Relaxed surfaces of ScVO4 (Pnma)

Miller indices refer to the conventional cell with roughly a = 9.5 Å, b = 6.5 Å, c = 5.0 Å. A slab's termination, or an adsorbate's site, needn't be the most stable one. Unless it was free, the lattice is the bulk crystal's, which may come from another functional.

A (110) slab (32 O, 8 Sc and 8 V atoms), relaxed in r2SCAN+rVV10 with the first 22 atoms held:
48
Lattice="5.0089 0 0 0 11.5462 0 0 0 24.7329" pbc="T T F"
O 3.409 3.943 10.298
O 4.661 9.575 10.394
O 4.202 6.878 10.606
V 0.041 3.412 10.661
Sc 0 0 11.021
Sc 2.504 5.773 11.021
O 0.807 4.669 11.436
V 4.968 8.134 11.381
O 0.348 1.972 11.647
O 1.6 7.603 11.744
O 1.698 10.76 11.9
O 4.202 8.402 12.832
O 4.104 0.013 12.989
O 2.853 5.644 13.086
O 3.311 2.947 13.297
V 2.463 11.028 13.352
Sc 0 1.843 13.712
Sc 2.504 7.616 13.712
O 1.698 0.738 14.127
V 2.546 4.203 14.072
O 2.156 9.587 14.339
O 0.905 3.673 14.435
O 2.64 5.495 6.93
O 1.111 8.15 7.431
O 3.469 10.846 7.723
O 2.651 2.042 7.816
V 2.291 6.963 7.806
O 3.631 7.887 8.171
Sc 2.46 3.988 8.337
Sc 4.877 9.532 8.323
V 2.6 0.494 8.584
O 1.018 11.369 8.988
O 0.707 3.308 9.127
O 1.807 5.997 9.188
O 3.384 0.721 10.054
O 0.88 6.894 14.679
O 4.311 1.619 15.545
O 3.212 4.308 15.606
O 3.522 7.793 15.745
V 0.095 7.122 16.149
Sc 4.965 3.628 16.396
Sc 2.372 9.631 16.41
O 1.126 11.275 16.562
V 4.795 0.653 16.927
O 0.146 5.574 16.917
O 0.965 8.316 17.009
O 3.616 11.012 17.301
O 0.136 2.121 17.803

A (010) slab (32 O, 8 Sc and 8 V atoms), relaxed in r2SCAN+rVV10:
48
Lattice="5.0089 0 0 0 9.5269 0 0 0 27.9467" pbc="T T F"
O 3.073 0.836 7.312
O 4.983 7.327 7.351
Sc 4.468 9.124 8.049
V 2.408 1.484 8.754
O 2.367 3.142 8.866
V 0.076 6.505 8.876
O 0.871 0.657 9.01
O 4.143 5.168 9.219
O 1.641 6.158 9.348
O 4.446 7.91 9.726
O 3.49 0.852 9.891
Sc 2.545 4.634 10.34
O 0.827 3.604 10.956
Sc 0.022 9.474 10.97
O 1.815 8.543 11.124
O 2.399 6.022 12.095
O 3.417 3.596 12.192
V 0.071 3.058 12.316
V 2.533 7.758 12.397
O 0.349 1.308 12.479
O 4.144 8.461 12.547
O 0.769 3.803 13.633
O 1.643 8.181 13.747
Sc 2.597 4.771 13.765
O 4.148 6.11 14.2
Sc 0.092 9.519 14.181
O 3.273 0.96 14.314
O 1.64 5.829 15.4
O 2.854 3.455 15.467
V 0.028 6.533 15.549
V 2.575 1.705 15.631
O 0.912 1.167 15.754
O 4.904 8.269 15.851
O 4.32 5.747 16.822
O 3.331 1.159 16.991
Sc 2.526 4.817 16.977
Sc 0.041 0.129 17.607
O 0.985 3.911 18.055
O 1.941 6.38 18.22
O 4.146 8.132 18.598
O 1.638 9.122 18.728
O 3.376 4.106 18.937
O 4.871 1.622 19.08
V 2.581 7.785 19.07
V 4.912 3.279 19.193
Sc 1.964 5.166 19.898
O 0.568 3.927 20.635
O 2.479 6.964 20.596

A (111) slab (48 O, 12 Sc and 12 V atoms), relaxed in r2SCAN+rVV10 with the first 30 atoms held:
72
Lattice="8.2245 0 0 3.0505 10.3221 0 0 0 25.9003" pbc="T T F"
O 3.833 6.332 10.947
O 3.861 1.056 11.108
Sc 8.688 2.294 11.117
O 5.29 3.532 11.125
Sc 10.213 7.455 11.117
O 8.369 8.577 11.286
O 9.403 5.813 12.077
O 1.206 0.619 12.272
O 1.969 3.192 12.268
O 5.833 8.2 12.307
O 7.431 2.899 12.642
V 5.894 3.534 12.675
V 7.37 8.67 12.735
O 3.07 8.141 12.778
Sc 3.051 1.529 12.95
Sc 4.576 6.69 12.95
O 6.081 5.239 13.122
V 1.782 4.71 13.165
V 3.257 9.846 13.226
O 6.895 0.159 13.258
O 4.895 2.44 13.629
O 3.319 5.18 13.594
O 7.182 10.188 13.632
O 7.973 7.567 13.824
O 9.007 4.803 14.614
Sc 5.638 0.765 14.784
O 2.24 2.002 14.792
Sc 7.163 5.926 14.784
O 3.861 9.849 14.775
O 5.318 7.048 14.953
O 9.489 4.579 7.583
O 0.108 0.093 7.764
Sc 3.248 4.176 8.112
O 3.43 6.337 8.164
O 8.929 9.543 8.44
O 4.178 2.325 8.542
O 5.145 4.69 8.822
O 6.288 9.912 8.922
V 10.454 10.107 9.018
O 5.945 7.263 9.13
V 9.057 4.966 9.165
V 4.607 6.295 9.345
Sc 6.007 2.907 9.416
Sc 7.615 8.416 9.356
V 3.229 1.13 9.539
O 8.879 6.674 9.461
O 1.667 1.74 9.592
O 7.836 3.895 9.815
O 2.294 4.443 9.833
O 7.123 1.333 9.998
O 2.872 8.859 10.034
O 6.219 4.332 15.778
O 7.176 1.642 16.006
O 9.318 9.449 15.967
O 4.29 1.177 16.296
V 2.755 1.87 16.381
O 8.42 6.646 16.375
Sc 1.661 5.172 16.455
O 3.391 6.057 16.529
Sc 3.062 10.212 16.57
V 5.033 7.526 16.674
O 6.497 8.622 16.709
V 7.066 3.196 16.834
V 8.239 8.349 16.876
O 2.954 3.532 16.99
Sc 4.654 4.656 17.148
O 1.575 0.984 17.229
O 8.504 3.869 17.332
O 3.834 8.535 17.298
O 5.605 6.366 17.746
O 5.936 3.225 18.052
O 8.688 8.453 18.39

A (100) slab (64 O, 16 Sc and 16 V atoms), relaxed in r2SCAN+rVV10:
96
Lattice="6.5233 0 0 0 10.0178 0 0 0 33.9538" pbc="T T F"
O 0.596 3.906 8.254
O 2.666 8.915 8.254
Sc 3.221 0.767 8.632
O 3.175 2.811 8.603
Sc 0.041 5.776 8.632
O 0.087 7.82 8.603
O 5.137 0.151 8.893
O 1.234 1.271 8.905
O 4.648 5.16 8.893
O 2.028 6.28 8.905
V 1.588 2.88 9.175
V 1.674 7.889 9.175
V 5.071 -0.001 10.552
V 4.714 5.008 10.552
O 3.525 0.793 10.768
O 6.26 5.802 10.768
O 1.592 3.11 10.959
O 1.67 8.118 10.959
O 4.821 3.36 11.155
O 4.964 8.369 11.155
O 6.292 0.854 11.275
O 3.493 5.863 11.275
Sc 3.202 2.421 12.168
Sc 6.504 2.612 12.249
Sc 0.06 7.429 12.168
Sc 3.281 7.621 12.249
O 1.58 1.614 13.295
O 2.895 4.117 13.341
O 1.682 6.623 13.295
O 0.366 9.126 13.341
O 0.205 4.329 13.383
O 3.057 9.338 13.383
O 4.839 2.174 13.488
O 4.946 7.183 13.488
V 1.627 4.983 13.96
V 1.634 9.992 13.96
V 4.85 2.462 15.231
V 4.935 7.471 15.231
O 1.648 4.663 15.702
O 1.614 9.672 15.702
O 3.517 1.677 15.837
O 6.219 1.713 15.816
O 3.566 6.722 15.816
O 6.268 6.686 15.837
O 4.859 4.103 15.877
O 4.926 9.112 15.877
Sc 0.005 0.039 16.989
Sc 3.257 5.048 16.989
Sc 6.519 4.97 16.965
Sc 3.266 9.979 16.965
O 1.664 0.905 18.077
O 0.304 3.296 18.137
O 3.006 3.332 18.117
O 1.598 5.914 18.077
O 0.255 8.341 18.117
O 2.957 8.305 18.137
O 4.876 0.346 18.251
O 4.909 5.355 18.251
V 1.674 2.547 18.722
V 1.588 7.555 18.722
V 4.896 0.026 19.994
V 4.889 5.035 19.994
O 1.684 2.835 20.466
O 1.578 7.844 20.466
O 6.319 0.68 20.57
O 3.628 0.892 20.612
O 3.466 5.689 20.57
O 6.157 5.901 20.612
O 4.944 3.395 20.658
O 4.841 8.404 20.658
Sc 0.019 2.397 21.705
Sc 3.243 7.406 21.705
Sc 3.321 2.588 21.786
Sc 6.464 7.597 21.786
O 0.231 4.155 22.679
O 3.031 9.163 22.679
O 1.703 1.649 22.799
O 1.559 6.658 22.799
O 4.932 1.899 22.995
O 4.853 6.908 22.995
O 2.998 4.216 23.186
O 0.263 9.225 23.186
V 1.809 0.001 23.402
V 1.452 5.009 23.402
V 4.935 2.129 24.779
V 4.85 7.138 24.779
O 5.29 3.738 25.049
O 4.495 8.747 25.049
O 1.387 4.858 25.061
O 1.875 9.867 25.061
Sc 3.302 4.242 25.322
Sc 6.483 9.251 25.322
O 3.349 2.198 25.351
O 6.436 7.206 25.351
O 5.928 1.103 25.699
O 3.857 6.112 25.699

A (110) slab (48 O, 12 Sc and 12 V atoms), relaxed in r2SCAN+rVV10 with the first 34 atoms held:
72
Lattice="5.0089 0 0 0 11.5462 0 0 0 30.1153" pbc="T T F"
O 0.807 4.669 11.436
V 4.968 8.134 11.381
O 0.348 1.972 11.647
O 1.6 7.603 11.744
O 1.698 10.76 11.9
O 4.202 8.402 12.832
O 4.104 0.013 12.989
O 2.853 5.644 13.086
O 3.311 2.947 13.297
V 2.463 11.028 13.352
Sc 0 1.843 13.712
Sc 2.504 7.616 13.712
O 1.698 0.738 14.127
V 2.546 4.203 14.072
O 2.156 9.587 14.339
O 0.905 3.673 14.435
O 0.807 6.829 14.592
O 3.311 4.472 15.524
O 3.409 7.628 15.68
O 4.661 1.714 15.777
V 0.041 7.098 16.043
O 4.202 10.563 15.988
Sc 0 3.686 16.403
Sc 2.504 9.459 16.403
V 4.968 0.273 16.763
O 0.807 8.354 16.818
O 0.348 5.657 17.03
O 1.6 11.289 17.127
O 1.698 2.899 17.283
O 4.202 0.542 18.215
O 4.104 3.698 18.371
O 2.853 9.33 18.468
V 2.463 3.168 18.734
O 3.311 6.633 18.679
O 2.649 5.506 6.938
O 1.135 8.154 7.372
O 3.487 10.866 7.682
O 2.672 2.072 7.819
V 2.299 6.972 7.809
O 3.649 7.893 8.169
Sc 4.893 9.513 8.249
Sc 2.443 4.018 8.348
V 2.629 0.511 8.555
O 1.033 11.407 8.948
O 0.687 3.323 9.134
O 1.798 6.042 9.2
O 3.405 0.702 10.034
O 3.383 4.014 10.254
O 4.785 9.522 10.296
V 0.012 3.443 10.659
O 4.223 6.85 10.66
Sc 0.081 0.005 10.917
Sc 2.502 5.809 11.065
Sc 5.007 5.492 19.05
Sc 2.586 11.296 19.198
O 1.719 4.452 19.455
V 2.517 7.858 19.456
O 2.281 1.78 19.819
O 0.879 7.287 19.861
O 0.901 10.599 20.081
O 4.303 5.259 20.915
O 3.192 7.978 20.981
O 3.538 11.441 21.167
V 0.124 10.79 21.561
Sc 4.947 7.283 21.767
Sc 2.389 1.788 21.866
O 1.144 3.408 21.946
V 4.804 4.329 22.306
O 0.168 9.23 22.296
O 0.983 0.436 22.433
O 3.64 3.148 22.744
O 0.144 5.795 23.177
